Relaxed crystal structures

Ca4Cu5O10 (Cmme), relaxed in r2SCAN+U:
{"group": "Cmme", "cell": {"a": 10.639, "b": 13.758, "c": 6.342}, "sites": [["Ca", "4a", 0.25, 0, 0], ["Ca", "4e", 0.25, 0.25, 0], ["Ca", "8k", 0.25, 0.127, 0.5], ["Cu", "4g", 0, 0.25, 0.2082], ["Cu", "8m", 0, 0.0504, 0.2367], ["Cu", "8m", 0, 0.1517, 0.7167], ["O", "8n", 0.1303, 0.25, 0.6843], ["O", "16o", 0.1178, 0.0443, 0.7287], ["O", "16o", 0.1222, 0.1437, 0.1952]]}

CaCuO2 (Cmcm), relaxed in r2SCAN+U:
{"group": "Cmcm", "cell": {"a": 3.296, "b": 15.853, "c": 3.825}, "sites": [["Ca", "4c", 0, 0.3278, 0.25], ["Cu", "4c", 0, 0.0624, 0.25], ["O", "4c", 0, 0.1834, 0.25], ["O", "4c", 0, 0.9405, 0.25]]}

CaCu2O2 (P41212), relaxed in r2SCAN+U:
{"group": "P4_12_12", "cell": {"a": 5.501, "c": 9.078}, "sites": [["Ca", "4a", 0.2271, 0.2271, 0], ["Cu", "8b", 0.5088, 0.2498, 0.3766], ["O", "8b", 0.2607, 0.3057, 0.2424]]}

CaCu2O2 (Pnma), relaxed in r2SCAN+U:
{"group": "Pnma", "cell": {"a": 6.135, "b": 5.047, "c": 8.839}, "sites": [["Ca", "4c", 0.4653, 0.25, 0.6273], ["Cu", "4b", 0, 0, 0.5], ["Cu", "4c", 0.2645, 0.25, 0.2537], ["O", "4c", 0.1006, 0.25, 0.6361], ["O", "4c", 0.5176, 0.25, 0.3725]]}

CaCu2O3 (Cmmm), relaxed in r2SCAN+U:
{"group": "Cmmm", "cell": {"a": 3.879, "b": 11.436, "c": 3.215}, "sites": [["Ca", "2d", 0, 0, 0.5], ["Cu", "4i", 0, 0.3336, 0], ["O", "2b", 0.5, 0, 0], ["O", "4i", 0, 0.1656, 0]]}

Ca3Cu5O8 (P4/mmm), relaxed in r2SCAN+U:
{"group": "P4/mmm", "cell": {"a": 7.687, "c": 3.193}, "sites": [["Ca", "2e", 0, 0.5, 0.5], ["Ca", "1d", 0.5, 0.5, 0.5], ["Cu", "1a", 0, 0, 0], ["Cu", "4j", 0.2506, 0.2506, 0], ["O", "4l", 0.2533, 0, 0], ["O", "4n", 0.2496, 0.5, 0]]}

CaCu2O3 (Pmma), relaxed in r2SCAN+U:
{"group": "Pmma", "cell": {"a": 5.439, "b": 3.213, "c": 8.152}, "sites": [["Ca", "2f", 0.25, 0.5, 0.8309], ["Cu", "2e", 0.25, 0, 0.1647], ["Cu", "2e", 0.25, 0, 0.4988], ["O", "2a", 0, 0, 0], ["O", "4i", -0.002, 0, 0.3316]]}

Ca2Cu3O5 (Cmmm), relaxed in r2SCAN+U:
{"group": "Cmmm", "cell": {"a": 3.867, "b": 19.138, "c": 3.185}, "sites": [["Ca", "4j", 0, 0.3996, 0.5], ["Cu", "2a", 0, 0, 0], ["Cu", "4i", 0, 0.1998, 0], ["O", "2b", 0.5, 0, 0], ["O", "4i", 0, 0.1001, 0], ["O", "4i", 0, 0.3003, 0]]}

CaCu2O3 (Cmmm), relaxed in HSEsol:
{"group": "Cmmm", "cell": {"a": 3.836, "b": 11.335, "c": 3.202}, "sites": [["Ca", "2d", 0, 0, 0.5], ["Cu", "4i", 0, 0.3339, 0], ["O", "2b", 0.5, 0, 0], ["O", "4i", 0, 0.1661, 0]]}
